Relaxed structures: Fm-3m Ir(111) on P-3m1 Nd2O2S(0001)

9 cells of Ir(111) on 4 of Nd2O2S(0001), with [01-1] along [11-20]; the film is strained by −2.6% and −2.6% in the plane and +1.5% along its normal. The learned potential PET-MAD placed the film on the substrate, for up to three pairs of terminations. DFT then relaxed up to 6 Å on each side of the interface, with the rest of the substrate held and the rest of the film rigid, and the same atoms of each slab alone.

The interface (Ir54Nd24O24S12), relaxed in r2SCAN+rVV10:
114
Lattice="7.9152 0 0 -3.9576 6.8547 0 0 0 46.08" pbc="T T F"
O -0.005 2.282 6.74
O 3.953 2.282 6.74
O -1.983 5.71 6.74
O 1.974 5.71 6.74
Nd 1.973 1.139 7.338
Nd 5.931 1.139 7.338
Nd -0.006 4.567 7.338
Nd 3.952 4.567 7.338
S 3.954 0.002 9.332
S 7.911 0.002 9.332
S 1.975 3.429 9.332
S 5.933 3.429 9.332
Nd -0.007 2.282 11.31
Nd 3.951 2.282 11.31
Nd -1.986 5.709 11.31
Nd 1.972 5.709 11.31
O 1.979 1.143 11.983
O 5.936 1.143 11.983
O 0 4.57 11.983
O 3.958 4.57 11.983
O 0 2.285 13.74
O 3.958 2.285 13.74
O -1.979 5.712 13.74
O 1.979 5.712 13.74
Nd 1.979 1.143 14.357
Nd 5.936 1.143 14.357
Nd 0 4.57 14.357
Nd 3.958 4.57 14.357
S 0 0 16.266
S 3.958 0 16.266
S -1.979 3.427 16.266
S 1.979 3.427 16.266
Nd 0 2.285 18.176
Nd 3.958 2.285 18.176
Nd -1.979 5.712 18.176
Nd 1.979 5.712 18.176
O 1.979 1.143 18.792
O 5.936 1.143 18.792
O 0 4.57 18.792
O 3.958 4.57 18.792
O 0 2.285 20.549
O 3.958 2.285 20.549
O -1.979 5.712 20.549
O 1.979 5.712 20.549
Nd 1.979 1.145 21.17
Nd 5.935 1.143 21.167
Nd 0 4.569 21.171
Nd 3.956 4.569 21.17
S 3.973 0.01 23.058
S 7.897 0.01 23.062
S 1.98 3.426 23.136
S 5.935 3.409 23.058
Nd -1.988 5.717 24.842
Nd -0.011 2.272 25.06
Nd 3.974 2.275 25.053
Nd 1.984 5.728 25.06
O 5.935 1.143 25.401
O -0.075 4.613 25.543
O 1.987 1.047 25.585
O 4.044 4.61 25.585
Ir -0.632 4.933 27.56
Ir 1.979 0.434 27.669
Ir 4.57 4.921 27.669
Ir 4.612 0.377 28.003
Ir 7.242 0.387 27.968
Ir 0.665 2.681 28.037
Ir 5.935 2.669 28.003
Ir 1.967 4.935 28.037
Ir 3.294 2.666 28.053
Ir -1.96 5.7 29.851
Ir 0.672 1.117 30.17
Ir 3.288 1.121 30.187
Ir 5.947 1.135 30.198
Ir -0.667 3.435 30.189
Ir 1.972 3.43 30.245
Ir 4.629 3.444 30.187
Ir 0.647 5.712 30.189
Ir 3.324 5.711 30.17
Ir -0.676 1.909 32.413
Ir 1.962 1.901 32.419
Ir 4.607 1.908 32.409
Ir -1.997 4.21 32.407
Ir 0.634 4.202 32.427
Ir 3.291 4.202 32.419
Ir -3.303 6.475 32.404
Ir -0.688 6.476 32.407
Ir 1.964 6.483 32.413
Ir 1.97 0.383 34.657
Ir 4.609 0.383 34.657
Ir 7.247 0.383 34.657
Ir 0.651 2.668 34.657
Ir 3.289 2.668 34.657
Ir 5.928 2.668 34.657
Ir -0.668 4.953 34.657
Ir 1.97 4.953 34.657
Ir 4.609 4.953 34.657
Ir 0.654 1.147 36.885
Ir 3.292 1.147 36.885
Ir 5.931 1.147 36.885
Ir -0.665 3.432 36.885
Ir 1.973 3.432 36.885
Ir 4.612 3.432 36.885
Ir -1.984 5.717 36.885
Ir 0.654 5.717 36.885
Ir 3.292 5.717 36.885
Ir -0.665 1.909 39.089
Ir 1.973 1.909 39.089
Ir 4.611 1.909 39.089
Ir -1.985 4.194 39.089
Ir 0.654 4.194 39.089
Ir 3.292 4.194 39.089
Ir -3.304 6.479 39.089
Ir -0.665 6.479 39.089
Ir 1.973 6.479 39.089

The strained slab of Fm-3m Ir(111) alone (Ir54), relaxed in r2SCAN+rVV10:
54
Lattice="7.9152 0 0 -3.9576 6.8547 0 0 0 25.6" pbc="T T F"
Ir 1.965 0.385 7.241
Ir 4.603 0.385 7.241
Ir 7.242 0.385 7.241
Ir 0.646 2.67 7.242
Ir 3.284 2.67 7.241
Ir 5.922 2.67 7.241
Ir -0.674 4.955 7.241
Ir 1.965 4.955 7.242
Ir 4.603 4.955 7.241
Ir 0.642 1.149 9.447
Ir 3.28 1.149 9.447
Ir 5.919 1.149 9.447
Ir -0.677 3.434 9.447
Ir 1.961 3.434 9.447
Ir 4.599 3.434 9.447
Ir -1.997 5.719 9.447
Ir 0.642 5.719 9.447
Ir 3.28 5.719 9.447
Ir -0.696 1.922 11.687
Ir 1.942 1.922 11.687
Ir 4.581 1.922 11.686
Ir -2.015 4.207 11.687
Ir 0.623 4.207 11.687
Ir 3.262 4.207 11.687
Ir -3.334 6.491 11.687
Ir -0.696 6.491 11.687
Ir 1.943 6.491 11.687
Ir 1.965 0.384 13.928
Ir 4.604 0.384 13.928
Ir 7.242 0.384 13.928
Ir 0.646 2.669 13.928
Ir 3.284 2.669 13.928
Ir 5.923 2.669 13.928
Ir -0.673 4.954 13.928
Ir 1.965 4.954 13.928
Ir 4.604 4.954 13.928
Ir 0.649 1.148 16.156
Ir 3.287 1.148 16.156
Ir 5.926 1.148 16.156
Ir -0.67 3.433 16.156
Ir 1.968 3.433 16.156
Ir 4.606 3.433 16.156
Ir -1.99 5.718 16.156
Ir 0.649 5.718 16.156
Ir 3.287 5.718 16.156
Ir -0.671 1.911 18.36
Ir 1.968 1.911 18.36
Ir 4.606 1.911 18.36
Ir -1.99 4.195 18.36
Ir 0.649 4.195 18.36
Ir 3.287 4.195 18.36
Ir -3.309 6.48 18.36
Ir -0.67 6.48 18.36
Ir 1.968 6.48 18.36
